Relaxed structures from a DFT study of interstitial B at the (131) twin boundary in C54 TiSi2

They can include metastable forms and reference structures, such as a clean host or a free molecule. Learned potentials proposed many of the starting structures, and made any amorphous part.

A slab (BSi96Ti48), relaxed in r2SCAN with the first 24 atoms held:
145
Lattice="6.2638 7.4844 0 -3.5063 7.4844 0 0 0 38.73" pbc="T T F"
Si 1.315 4.378 17.936
Si 2.694 11.862 17.936
Ti 0.093 6.913 18.009
Ti 4.978 6.913 18.009
Si -1.007 9.375 18.069
Si 3.877 9.375 18.069
Si -2.359 6.437 18.291
Si 2.526 6.437 18.291
Si 0.026 1.689 18.4
Si 1.405 9.173 18.4
Ti -1.11 4.064 18.481
Ti 0.269 11.548 18.481
Ti 1.395 2.971 20.236
Si 0.334 5.364 20.227
Ti 2.774 10.455 20.236
Si 1.713 12.848 20.227
Si -0.907 8.068 20.274
Si 3.978 8.069 20.274
Si 0.205 0.783 20.758
Ti -2.143 5.876 20.789
Ti 2.742 5.876 20.789
Si 1.584 8.267 20.758
Si -1.062 3.403 20.951
Si 0.317 10.887 20.951
Si 1.096 1.935 6.496
Ti -0.031 4.475 6.539
Si -1.264 6.988 6.534
Si 3.621 6.988 6.534
Si 2.475 9.419 6.496
Ti 1.348 11.959 6.539
Si 1.176 6.69 7.026
Si 2.555 14.174 7.026
Si 2.397 4.01 7.105
Ti 0.056 9.14 7.096
Ti 4.941 9.14 7.096
Si 3.776 11.494 7.105
Si -1.22 5.548 8.695
Si 3.665 5.548 8.695
Si -0.024 2.967 8.813
Ti -2.406 7.975 8.791
Ti 2.479 7.975 8.791
Si 1.355 10.451 8.813
Ti 1.218 5.129 9.306
Si -1.105 10.134 9.293
Si 3.78 10.133 9.293
Ti 2.597 12.614 9.306
Si 0.04 7.597 9.37
Si 4.925 7.597 9.37
Si -0.06 1.494 11.052
Ti -1.225 3.973 11.074
Si -2.401 6.453 11.096
Si 2.484 6.453 11.096
Si 1.319 8.979 11.052
Ti 0.154 11.457 11.074
Si 0.044 6.114 11.611
Si 4.929 6.114 11.611
Ti -1.12 8.591 11.649
Ti 3.765 8.591 11.649
Si 1.218 3.588 11.654
Si 2.596 11.072 11.654
Si 2.492 4.987 13.309
Si 3.87 12.471 13.309
Ti 1.316 7.462 13.362
Ti 6.201 7.461 13.362
Si 0.151 9.935 13.395
Si 5.036 9.935 13.395
Si 1.218 2.109 13.899
Ti 0.052 4.591 13.931
Si 2.597 9.594 13.899
Ti 1.431 12.075 13.931
Si -1.126 7.067 13.966
Si 3.759 7.067 13.966
Ti 2.491 3.461 15.626
Si 0.143 8.467 15.632
Si 5.028 8.467 15.632
Ti 3.87 10.945 15.627
Si 1.34 5.949 15.658
Si 2.718 13.433 15.658
Si 0.045 3.075 16.224
Si -1.094 5.59 16.16
Si 3.791 5.59 16.16
Si 1.423 10.56 16.224
Ti -2.292 8.087 16.256
Ti 2.593 8.087 16.256
Ti 0.251 6.984 22.455
Ti 5.135 6.983 22.454
Si -0.928 9.442 22.499
Si 3.958 9.441 22.499
Si 1.451 4.511 22.565
Si 2.829 11.995 22.566
Ti 0.145 2.383 23.062
Si -0.997 4.842 23.059
Si 3.886 4.841 23.061
Si -2.198 7.378 23.124
Si 2.687 7.374 23.122
Ti 1.523 9.867 23.057
Ti 2.601 3.525 24.825
Si 1.428 5.996 24.796
Si 0.272 8.533 24.845
Si 5.157 8.527 24.843
Ti 3.982 11.009 24.819
Si 2.806 13.478 24.791
Si -2.173 8.866 25.343
Si 2.71 8.864 25.332
Si 0.16 3.909 25.405
Ti -1.015 6.393 25.371
Ti 3.87 6.393 25.379
Si 1.541 11.392 25.407
Si -1.103 2.521 27.067
Si -2.283 5.042 27.119
Si 2.603 5.047 27.125
Ti -3.45 7.522 27.092
Ti 1.437 7.53 27.085
Si 0.272 10.004 27.075
Si 0.161 5.397 27.627
Si 1.535 12.857 27.625
Ti 1.336 2.913 27.675
Si -1.009 7.921 27.691
Si 3.879 7.921 27.671
Ti 2.72 10.383 27.66
Si 0.061 1.579 29.444
Ti -1.098 4.076 29.404
Si -2.277 6.53 29.364
Si 2.615 6.561 29.377
Si 1.466 9.072 29.453
Ti 0.277 11.554 29.455
Ti 0.172 6.914 29.917
Ti 5.056 6.894 29.907
Si -0.983 9.37 29.945
Si 3.912 9.402 29.92
Si 1.343 4.511 30.029
Si 2.728 11.95 30.009
Si 0.064 2.986 31.582
Si 3.633 5.63 31.705
Si -1.103 5.683 31.694
Ti -2.4 8.068 31.673
Ti 2.737 8.074 31.71
Si 1.444 10.427 31.687
Ti 2.516 3.404 32.219
Si 1.276 5.959 32.244
Si 0.117 8.345 32.201
Ti 3.873 10.964 32.188
Si 2.814 13.202 32.223
B 4.956 7.093 32.259
Si 5.009 8.922 32.87

A slab (BSi96Ti48), relaxed in r2SCAN with the first 24 atoms held:
145
Lattice="6.2638 7.4844 0 -3.5063 7.4844 0 0 0 38.73" pbc="T T F"
Si 1.315 4.378 17.936
Si 2.694 11.862 17.936
Ti 0.093 6.913 18.009
Ti 4.978 6.913 18.009
Si -1.007 9.375 18.069
Si 3.877 9.375 18.069
Si -2.359 6.437 18.291
Si 2.526 6.437 18.291
Si 0.026 1.689 18.4
Si 1.405 9.173 18.4
Ti -1.11 4.064 18.481
Ti 0.269 11.548 18.481
Ti 1.395 2.971 20.236
Si 0.334 5.364 20.227
Ti 2.774 10.455 20.236
Si 1.713 12.848 20.227
Si -0.907 8.068 20.274
Si 3.978 8.069 20.274
Si 0.205 0.783 20.758
Ti -2.143 5.876 20.789
Ti 2.742 5.876 20.789
Si 1.584 8.267 20.758
Si -1.062 3.403 20.951
Si 0.317 10.887 20.951
Si 1.093 1.937 6.496
Ti -0.034 4.477 6.539
Si -1.267 6.991 6.534
Si 3.618 6.991 6.534
Si 2.471 9.421 6.496
Ti 1.345 11.962 6.539
Si 1.173 6.693 7.027
Si 2.552 14.177 7.027
Si 2.394 4.013 7.106
Ti 0.053 9.143 7.097
Ti 4.938 9.143 7.097
Si 3.773 11.497 7.106
Si -1.223 5.55 8.695
Si 3.662 5.55 8.695
Si -0.027 2.969 8.814
Ti -2.409 7.977 8.791
Ti 2.476 7.977 8.791
Si 1.352 10.454 8.814
Ti 1.215 5.132 9.306
Si -1.108 10.136 9.294
Si 3.777 10.136 9.294
Ti 2.594 12.616 9.307
Si 0.038 7.599 9.37
Si 4.923 7.599 9.37
Si -0.063 1.496 11.052
Ti -1.227 3.974 11.074
Si -2.404 6.455 11.096
Si 2.481 6.455 11.096
Si 1.316 8.98 11.052
Ti 0.152 11.459 11.074
Si 0.042 6.116 11.612
Si 4.927 6.116 11.611
Ti -1.122 8.592 11.65
Ti 3.763 8.593 11.65
Si 1.215 3.59 11.654
Si 2.594 11.074 11.654
Si 2.49 4.989 13.309
Si 3.868 12.473 13.309
Ti 1.314 7.463 13.362
Ti 6.199 7.463 13.362
Si 0.15 9.936 13.395
Si 5.035 9.936 13.395
Si 1.216 2.111 13.899
Ti 0.05 4.592 13.931
Si 2.595 9.595 13.899
Ti 1.429 12.076 13.931
Si -1.128 7.068 13.967
Si 3.757 7.068 13.967
Ti 2.49 3.462 15.626
Si 0.143 8.468 15.632
Si 5.028 8.468 15.632
Ti 3.869 10.946 15.627
Si 1.339 5.949 15.658
Si 2.718 13.434 15.658
Si 0.044 3.076 16.224
Si -1.095 5.591 16.16
Si 3.79 5.591 16.16
Si 1.423 10.561 16.224
Ti -2.293 8.088 16.256
Ti 2.592 8.088 16.256
Ti 0.247 6.983 22.454
Ti 5.132 6.982 22.454
Si -0.93 9.442 22.5
Si 3.955 9.441 22.498
Si 1.445 4.511 22.563
Si 2.825 11.994 22.563
Ti 0.141 2.383 23.062
Si -1.003 4.842 23.061
Si 3.882 4.84 23.062
Si -2.201 7.375 23.121
Si 2.683 7.374 23.122
Ti 1.521 9.867 23.06
Ti 2.594 3.521 24.822
Si 1.419 5.996 24.792
Si 0.268 8.528 24.844
Si 5.15 8.529 24.842
Ti 3.974 11.01 24.823
Si 2.799 13.48 24.791
Si -2.182 8.859 25.335
Si 2.706 8.866 25.34
Si 0.154 3.913 25.409
Ti -1.022 6.392 25.381
Ti 3.862 6.391 25.371
Si 1.532 11.393 25.406
Si -1.12 2.513 27.057
Si -2.293 5.041 27.127
Si 2.584 5.045 27.119
Ti -3.453 7.521 27.085
Ti 1.43 7.517 27.085
Si 0.261 9.997 27.06
Si 1.52 12.871 27.619
Ti 1.325 2.904 27.659
Si 0.147 5.391 27.658
Si -1.009 7.913 27.688
Si 3.869 7.927 27.68
Ti 2.699 10.389 27.672
Si 2.596 6.518 29.34
Si 0.048 1.595 29.441
Ti -1.13 4.039 29.421
Si -2.274 6.542 29.351
Si 1.421 9.06 29.439
Ti 0.257 11.542 29.41
Ti 5.055 6.912 29.913
Si -1.014 9.389 29.884
Si 3.868 9.361 29.937
Si 2.715 11.96 29.994
Si 1.286 4.513 30.08
Ti 0.156 6.925 30.052
Si -1.355 5.549 31.634
Ti -2.297 8.041 31.643
Ti 2.521 8.007 31.637
Si 0.03 2.923 31.656
Si 3.796 5.652 31.661
B 1.78 5.813 31.729
Si 1.45 10.612 31.743
Ti 2.46 3.556 32.126
Si 4.975 8.333 32.203
Si 0.07 8.775 32.178
Ti 3.878 10.848 32.233
Si 2.628 13.432 32.289
Si 0.379 6.585 32.906

A slab (BSi96Ti48), relaxed in r2SCAN with the first 24 atoms held:
145
Lattice="6.2638 7.4844 0 -3.5063 7.4844 0 0 0 38.73" pbc="T T F"
Si 1.315 4.378 17.936
Si 2.694 11.862 17.936
Ti 0.093 6.913 18.009
Ti 4.978 6.913 18.009
Si -1.007 9.375 18.069
Si 3.877 9.375 18.069
Si -2.359 6.437 18.291
Si 2.526 6.437 18.291
Si 0.026 1.689 18.4
Si 1.405 9.173 18.4
Ti -1.11 4.064 18.481
Ti 0.269 11.548 18.481
Ti 1.395 2.971 20.236
Si 0.334 5.364 20.227
Ti 2.774 10.455 20.236
Si 1.713 12.848 20.227
Si -0.907 8.068 20.274
Si 3.978 8.069 20.274
Si 0.205 0.783 20.758
Ti -2.143 5.876 20.789
Ti 2.742 5.876 20.789
Si 1.584 8.267 20.758
Si -1.062 3.403 20.951
Si 0.317 10.887 20.951
Si 2.713 7.648 5.823
Si 1.041 1.919 6.528
Ti -0.056 4.432 6.499
Si -1.303 7.015 6.45
Si 2.4 9.841 6.544
Ti 1.283 12.107 6.611
B 4.108 6.882 7.014
Si 3.781 11.678 6.997
Si 2.359 3.994 7.078
Si 0.978 6.615 7.101
Ti 0.035 9.109 7.094
Ti 4.852 9.072 7.101
Si 2.62 14.199 7.082
Si -1.218 5.546 8.736
Si 3.616 5.581 8.655
Ti 2.492 7.997 8.678
Si -0.063 2.948 8.793
Ti -2.381 7.985 8.818
Si 1.319 10.459 8.845
Ti 1.201 5.108 9.317
Si 3.755 10.131 9.296
Si -1.124 10.151 9.292
Ti 2.59 12.61 9.329
Si 0.062 7.611 9.383
Si 4.931 7.587 9.398
Si -0.06 1.509 11.06
Ti -1.234 3.976 11.06
Si -2.41 6.455 11.117
Si 2.48 6.458 11.079
Si 1.325 8.98 11.051
Ti 0.148 11.459 11.073
Si 0.041 6.112 11.608
Si 4.919 6.115 11.616
Ti -1.118 8.593 11.644
Ti 3.765 8.588 11.646
Si 1.212 3.587 11.668
Si 2.593 11.069 11.666
Si 2.492 4.993 13.309
Si 3.87 12.473 13.313
Ti 1.315 7.463 13.356
Ti 6.198 7.461 13.366
Si 0.149 9.932 13.398
Si 5.036 9.939 13.393
Si 1.217 2.111 13.897
Ti 0.053 4.593 13.93
Si 2.599 9.594 13.896
Ti 1.43 12.073 13.931
Si -1.127 7.071 13.965
Si 3.757 7.071 13.966
Ti 2.491 3.462 15.624
Si 0.143 8.467 15.632
Si 5.028 8.466 15.632
Ti 3.869 10.946 15.626
Si 1.339 5.95 15.657
Si 2.719 13.431 15.658
Si 0.046 3.075 16.223
Si -1.094 5.589 16.161
Si 3.79 5.591 16.16
Si 1.424 10.56 16.223
Ti -2.293 8.087 16.256
Ti 2.592 8.087 16.256
Ti 0.247 6.984 22.455
Ti 5.132 6.984 22.455
Si -0.931 9.443 22.499
Si 3.954 9.443 22.5
Si 1.446 4.512 22.565
Si 2.825 11.996 22.565
Ti 0.142 2.383 23.061
Si -1.002 4.841 23.062
Si 3.883 4.841 23.062
Si -2.202 7.376 23.123
Si 2.683 7.376 23.123
Ti 1.521 9.867 23.061
Ti 2.594 3.526 24.824
Si 1.421 5.994 24.792
Si 0.266 8.53 24.842
Si 5.151 8.53 24.841
Ti 3.972 11.01 24.824
Si 2.8 13.478 24.792
Si -2.18 8.864 25.34
Si 2.705 8.864 25.34
Si 0.153 3.91 25.412
Ti -1.021 6.393 25.377
Ti 3.864 6.393 25.377
Si 1.532 11.394 25.412
Si -1.116 2.517 27.072
Si -2.292 5.047 27.125
Si 2.593 5.047 27.125
Ti -3.456 7.523 27.082
Ti 1.429 7.523 27.082
Si 0.263 10.002 27.073
Si 0.149 5.388 27.642
Si 1.527 12.872 27.642
Ti 1.329 2.905 27.659
Si -1.017 7.915 27.689
Si 3.868 7.915 27.689
Ti 2.707 10.389 27.659
Si 0.066 1.583 29.441
Ti -1.116 4.065 29.435
Si -2.295 6.533 29.37
Si 2.59 6.533 29.37
Si 1.444 9.067 29.442
Ti 0.263 11.549 29.436
Ti 0.144 6.907 29.94
Ti 5.029 6.907 29.94
Si -0.979 9.384 29.92
Si 3.906 9.384 29.92
Si 1.332 4.483 30.039
Si 2.71 11.967 30.039
Si 0.065 2.946 31.633
Ti -2.279 8.08 31.645
Ti 2.606 8.08 31.645
Si 1.444 10.43 31.633
Si -1.158 5.634 31.718
Si 3.727 5.634 31.718
Ti 2.522 3.411 32.197
Si 1.284 5.926 32.206
Si 0.14 8.348 32.238
Si 5.025 8.349 32.238
Ti 3.901 10.895 32.198
Si 2.663 13.411 32.206

A slab (BSi96Ti48), relaxed in r2SCAN with the first 24 atoms held:
145
Lattice="6.2638 7.4844 0 -3.5063 7.4844 0 0 0 38.73" pbc="T T F"
Si 1.315 4.378 17.936
Si 2.694 11.862 17.936
Ti 0.093 6.913 18.009
Ti 4.978 6.913 18.009
Si -1.007 9.375 18.069
Si 3.877 9.375 18.069
Si -2.359 6.437 18.291
Si 2.526 6.437 18.291
Si 0.026 1.689 18.4
Si 1.405 9.173 18.4
Ti -1.11 4.064 18.481
Ti 0.269 11.548 18.481
Ti 1.395 2.971 20.236
Si 0.334 5.364 20.227
Ti 2.774 10.455 20.236
Si 1.713 12.848 20.227
Si -0.907 8.068 20.274
Si 3.978 8.069 20.274
Si 0.205 0.783 20.758
Ti -2.143 5.876 20.789
Ti 2.742 5.876 20.789
Si 1.584 8.267 20.758
Si -1.062 3.403 20.951
Si 0.317 10.887 20.951
Si 1.093 1.935 6.496
Ti -0.033 4.475 6.539
Si -1.267 6.989 6.534
Si 3.618 6.989 6.534
Si 2.472 9.419 6.496
Ti 1.345 11.96 6.539
Si 1.173 6.691 7.026
Si 2.552 14.175 7.026
Si 2.395 4.011 7.105
Ti 0.053 9.141 7.096
Ti 4.938 9.141 7.096
Si 3.773 11.495 7.105
Si -1.223 5.548 8.695
Si 3.662 5.548 8.695
Si -0.026 2.968 8.813
Ti -2.409 7.975 8.791
Ti 2.476 7.975 8.791
Si 1.352 10.452 8.813
Ti 1.216 5.13 9.306
Si -1.108 10.134 9.293
Si 3.777 10.134 9.293
Ti 2.594 12.614 9.306
Si 0.038 7.597 9.37
Si 4.923 7.598 9.37
Si -0.063 1.495 11.052
Ti -1.227 3.973 11.074
Si -2.404 6.454 11.096
Si 2.482 6.454 11.096
Si 1.316 8.979 11.052
Ti 0.152 11.457 11.074
Si 0.042 6.115 11.611
Si 4.927 6.115 11.611
Ti -1.122 8.591 11.649
Ti 3.763 8.591 11.649
Si 1.215 3.588 11.654
Si 2.594 11.073 11.654
Si 2.49 4.987 13.309
Si 3.869 12.472 13.309
Ti 1.314 7.462 13.362
Ti 6.199 7.462 13.361
Si 0.15 9.935 13.395
Si 5.035 9.935 13.394
Si 1.216 2.11 13.899
Ti 0.051 4.591 13.931
Si 2.595 9.594 13.899
Ti 1.429 12.076 13.93
Si -1.128 7.067 13.967
Si 3.758 7.067 13.966
Ti 2.49 3.461 15.626
Si 0.143 8.467 15.632
Si 5.028 8.467 15.631
Ti 3.869 10.945 15.627
Si 1.339 5.949 15.657
Si 2.718 13.433 15.658
Si 0.044 3.075 16.224
Si -1.095 5.59 16.16
Si 3.79 5.59 16.16
Si 1.423 10.56 16.224
Ti -2.293 8.087 16.256
Ti 2.591 8.087 16.256
Ti 0.245 6.983 22.453
Ti 5.132 6.983 22.456
Si -0.933 9.44 22.494
Si 3.955 9.443 22.5
Si 1.445 4.509 22.561
Si 2.825 11.995 22.565
Ti 0.142 2.383 23.066
Si -1.003 4.841 23.066
Si 3.882 4.839 23.058
Si -2.202 7.377 23.126
Si 2.682 7.375 23.118
Ti 1.52 9.867 23.057
Ti 2.59 3.524 24.817
Si 1.416 5.993 24.79
Si 0.264 8.524 24.833
Si 5.153 8.527 24.847
Ti 3.974 11.008 24.827
Si 2.801 13.481 24.794
Si -2.18 8.865 25.348
Si 2.705 8.861 25.333
Si 0.153 3.911 25.423
Ti -1.022 6.393 25.384
Ti 3.86 6.39 25.362
Si 1.528 11.392 25.397
Si -1.115 2.512 27.076
Si -2.281 5.043 27.133
Si 2.582 5.051 27.113
Ti -3.447 7.529 27.096
Ti 1.423 7.52 27.078
Si 0.255 9.995 27.054
Ti 2.699 10.384 27.645
Si 1.533 12.875 27.596
Ti 1.328 2.902 27.686
Si 0.149 5.391 27.678
Si -1.007 7.912 27.702
Si 3.865 7.909 27.683
Ti 0.237 11.561 29.348
Ti -1.115 4.025 29.427
Si 2.566 6.506 29.356
Si -2.269 6.555 29.378
Si 1.424 9.003 29.375
Si 0.061 1.587 29.479
Ti 5.036 6.903 29.895
Si 3.878 9.365 29.922
Si 2.734 12.004 29.938
Si -0.984 9.402 29.975
Si 1.316 4.458 30.113
Ti 0.131 6.896 30.102
Si 1.379 10.672 31.339
Si 0.016 2.941 31.737
Si -1.272 5.484 31.732
Si 3.73 5.651 31.691
Ti -2.274 8.048 31.669
Ti 2.56 8.078 31.684
Si 5.016 8.316 32.204
Si 2.596 13.443 32.222
Ti 2.555 3.401 32.267
Si 1.316 5.783 32.256
Ti 3.707 10.75 32.251
Si 0.097 8.404 32.453
B 1.544 9.64 32.933

A slab (BSi96Ti48), relaxed in r2SCAN with the first 24 atoms held:
145
Lattice="6.2638 7.4844 0 -3.5063 7.4844 0 0 0 38.73" pbc="T T F"
Si 1.315 4.378 17.936
Si 2.694 11.862 17.936
Ti 0.093 6.913 18.009
Ti 4.978 6.913 18.009
Si -1.007 9.375 18.069
Si 3.877 9.375 18.069
Si -2.359 6.437 18.291
Si 2.526 6.437 18.291
Si 0.026 1.689 18.4
Si 1.405 9.173 18.4
Ti -1.11 4.064 18.481
Ti 0.269 11.548 18.481
Ti 1.395 2.971 20.236
Si 0.334 5.364 20.227
Ti 2.774 10.455 20.236
Si 1.713 12.848 20.227
Si -0.907 8.068 20.274
Si 3.978 8.069 20.274
Si 0.205 0.783 20.758
Ti -2.143 5.876 20.789
Ti 2.742 5.876 20.789
Si 1.584 8.267 20.758
Si -1.062 3.403 20.951
Si 0.317 10.887 20.951
Si 1.092 1.935 6.496
Ti -0.034 4.475 6.539
Si -1.268 6.989 6.534
Si 3.617 6.989 6.534
Si 2.471 9.419 6.496
Ti 1.344 11.96 6.539
Si 1.172 6.691 7.026
Si 2.551 14.175 7.026
Si 2.394 4.011 7.105
Ti 0.052 9.141 7.096
Ti 4.937 9.141 7.096
Si 3.772 11.495 7.105
Si -1.224 5.548 8.695
Si 3.661 5.548 8.695
Si -0.027 2.968 8.813
Ti -2.41 7.976 8.791
Ti 2.475 7.976 8.791
Si 1.351 10.452 8.813
Ti 1.215 5.13 9.306
Si -1.108 10.134 9.293
Si 3.777 10.134 9.293
Ti 2.594 12.614 9.306
Si 0.037 7.597 9.37
Si 4.922 7.598 9.37
Si -0.063 1.495 11.052
Ti -1.228 3.973 11.074
Si -2.404 6.454 11.096
Si 2.481 6.454 11.096
Si 1.315 8.979 11.052
Ti 0.151 11.457 11.074
Si 0.041 6.115 11.611
Si 4.926 6.115 11.611
Ti -1.123 8.591 11.65
Ti 3.762 8.591 11.65
Si 1.215 3.588 11.654
Si 2.593 11.073 11.654
Si 2.489 4.987 13.309
Si 3.868 12.472 13.309
Ti 1.314 7.462 13.362
Ti 6.199 7.462 13.362
Si 0.149 9.935 13.395
Si 5.034 9.935 13.395
Si 1.216 2.11 13.899
Ti 0.05 4.591 13.931
Si 2.594 9.594 13.899
Ti 1.429 12.075 13.931
Si -1.128 7.067 13.967
Si 3.757 7.067 13.967
Ti 2.49 3.461 15.626
Si 0.142 8.467 15.632
Si 5.027 8.467 15.632
Ti 3.869 10.945 15.626
Si 1.339 5.949 15.658
Si 2.717 13.433 15.658
Si 0.044 3.076 16.224
Si -1.095 5.59 16.16
Si 3.79 5.59 16.16
Si 1.422 10.56 16.224
Ti -2.294 8.087 16.256
Ti 2.591 8.087 16.256
Ti 0.247 6.984 22.456
Ti 5.13 6.983 22.454
Si -0.929 9.442 22.498
Si 3.955 9.442 22.498
Si 1.446 4.512 22.564
Si 2.825 11.996 22.564
Ti 0.141 2.383 23.061
Si -1.004 4.84 23.057
Si 3.881 4.841 23.061
Si -2.203 7.373 23.118
Si 2.683 7.377 23.125
Ti 1.521 9.867 23.059
Ti 2.593 3.526 24.824
Si 1.42 5.998 24.795
Si 0.266 8.528 24.839
Si 5.149 8.532 24.844
Ti 3.972 11.014 24.825
Si 2.798 13.484 24.792
Si -2.183 8.858 25.327
Si 2.703 8.867 25.34
Si 0.152 3.914 25.401
Ti -1.025 6.389 25.375
Ti 3.861 6.395 25.377
Si 1.532 11.402 25.404
Si 0.266 10.004 27.04
Si -1.126 2.514 27.057
Si -2.293 5.046 27.131
Si 2.587 5.055 27.127
Ti -3.455 7.524 27.087
Ti 1.426 7.526 27.093
Ti 1.326 2.899 27.639
Si 0.141 5.386 27.645
Si 1.522 12.875 27.635
Si -1.013 7.908 27.671
Si 3.867 7.921 27.693
Ti 2.7 10.399 27.68
Si 0.018 1.581 29.429
Si -2.277 6.543 29.365
Si 2.595 6.526 29.367
Si 1.467 9.031 29.405
Ti 0.27 11.576 29.433
Ti -1.115 4.055 29.452
Si -1.086 9.408 29.773
Ti 5.04 6.9 29.929
Si 1.329 4.46 29.986
Ti 0.156 6.925 30.002
Si 3.875 9.38 29.953
Si 2.719 11.961 30.048
B 0.261 8.94 31.285
Ti -2.192 8.084 31.613
Ti 2.516 8.071 31.649
Si 0.093 2.914 31.671
Si -1.199 5.624 31.749
Si 1.507 10.559 31.749
Si 3.791 5.654 31.758
Ti 2.571 3.366 32.111
Si 1.421 5.705 32.179
Si 5.024 8.332 32.215
Ti 3.938 10.883 32.221
Si 2.676 13.457 32.242
Si 0.061 7.533 32.784

A slab (BSi96Ti48), relaxed in r2SCAN with the first 24 atoms held:
145
Lattice="6.2638 7.4844 0 -3.5063 7.4844 0 0 0 38.73" pbc="T T F"
Si 1.315 4.378 17.936
Si 2.694 11.862 17.936
Ti 0.093 6.913 18.009
Ti 4.978 6.913 18.009
Si -1.007 9.375 18.069
Si 3.877 9.375 18.069
Si -2.359 6.437 18.291
Si 2.526 6.437 18.291
Si 0.026 1.689 18.4
Si 1.405 9.173 18.4
Ti -1.11 4.064 18.481
Ti 0.269 11.548 18.481
Ti 1.395 2.971 20.236
Si 0.334 5.364 20.227
Ti 2.774 10.455 20.236
Si 1.713 12.848 20.227
Si -0.907 8.068 20.274
Si 3.978 8.069 20.274
Si 0.205 0.783 20.758
Ti -2.143 5.876 20.789
Ti 2.742 5.876 20.789
Si 1.584 8.267 20.758
Si -1.062 3.403 20.951
Si 0.317 10.887 20.951
Si 1.09 1.934 6.495
Ti -0.037 4.474 6.538
Si -1.27 6.988 6.533
Si 3.615 6.988 6.534
Si 2.468 9.418 6.495
Ti 1.342 11.959 6.538
Si 1.17 6.69 7.026
Si 2.548 14.174 7.026
Si 2.391 4.01 7.105
Ti 0.05 9.14 7.096
Ti 4.935 9.14 7.096
Si 3.77 11.494 7.105
Si -1.226 5.547 8.695
Si 3.659 5.547 8.695
Si -0.03 2.967 8.813
Ti -2.412 7.975 8.791
Ti 2.473 7.975 8.791
Si 1.349 10.451 8.813
Ti 1.213 5.129 9.306
Si -1.111 10.134 9.293
Si 3.774 10.134 9.293
Ti 2.591 12.613 9.306
Si 0.035 7.597 9.37
Si 4.92 7.597 9.37
Si -0.065 1.494 11.052
Ti -1.23 3.972 11.074
Si -2.406 6.453 11.095
Si 2.479 6.453 11.095
Si 1.314 8.978 11.052
Ti 0.149 11.457 11.074
Si 0.04 6.114 11.611
Si 4.924 6.114 11.612
Ti -1.124 8.591 11.649
Ti 3.76 8.591 11.649
Si 1.213 3.588 11.654
Si 2.591 11.072 11.654
Si 2.488 4.987 13.308
Si 3.867 12.471 13.308
Ti 1.312 7.461 13.361
Ti 6.197 7.461 13.361
Si 0.148 9.935 13.394
Si 5.033 9.935 13.394
Si 1.214 2.11 13.899
Ti 0.049 4.591 13.931
Si 2.593 9.594 13.899
Ti 1.428 12.075 13.931
Si -1.129 7.067 13.967
Si 3.756 7.067 13.967
Ti 2.489 3.461 15.626
Si 0.142 8.467 15.631
Si 5.027 8.467 15.631
Ti 3.868 10.945 15.626
Si 1.338 5.949 15.657
Si 2.717 13.433 15.658
Si 0.043 3.076 16.224
Si -1.096 5.59 16.16
Si 3.789 5.59 16.16
Si 1.422 10.56 16.224
Ti -2.294 8.087 16.256
Ti 2.591 8.087 16.256
Ti 0.246 6.985 22.455
Ti 5.131 6.984 22.456
Si -0.931 9.444 22.498
Si 3.954 9.443 22.498
Si 1.444 4.513 22.563
Si 2.823 11.997 22.564
Ti 0.141 2.385 23.061
Si -1.004 4.841 23.06
Si 3.88 4.841 23.06
Si -2.202 7.377 23.121
Si 2.682 7.376 23.12
Ti 1.52 9.869 23.06
Ti 2.593 3.529 24.826
Si 1.419 5.997 24.787
Si 0.264 8.532 24.841
Si 5.15 8.529 24.841
Ti 3.973 11.013 24.827
Si 2.799 13.483 24.787
Si -2.183 8.867 25.339
Si 2.703 8.865 25.334
Si 0.153 3.914 25.41
Ti -1.023 6.397 25.377
Ti 3.86 6.394 25.375
Si 1.531 11.399 25.408
Si -1.112 2.515 27.068
Si 2.585 5.044 27.127
Si -2.296 5.062 27.127
Ti -3.456 7.523 27.081
Ti 1.428 7.52 27.075
Si 0.259 10.009 27.07
Si 0.143 5.391 27.638
Si 1.509 12.884 27.624
Ti 1.322 2.902 27.668
Si -1.017 7.924 27.688
Si 3.871 7.918 27.68
Ti 2.708 10.391 27.655
Si 2.585 6.533 29.315
Ti -1.107 4.054 29.422
Si -2.288 6.574 29.374
Si 1.441 9.069 29.411
Si 0.053 1.588 29.461
Ti 0.268 11.562 29.46
Si 2.765 11.976 29.819
Si -0.992 9.388 29.919
Si 3.899 9.368 29.891
Si 1.332 4.502 30.033
Ti 0.152 6.931 29.964
Ti 5.033 6.875 30.026
Ti 2.557 8.041 31.603
Ti -2.319 8.099 31.649
B 1.653 12.164 31.641
Si 0.019 2.988 31.721
Si -1.209 5.637 31.65
Si 3.414 5.726 31.66
Si 1.349 10.17 31.691
Ti 3.774 10.944 32.133
Ti 2.506 3.43 32.18
Si 4.937 8.472 32.192
Si 1.146 5.917 32.335
Si 0.068 8.261 32.374
Si 2.899 13.499 32.568
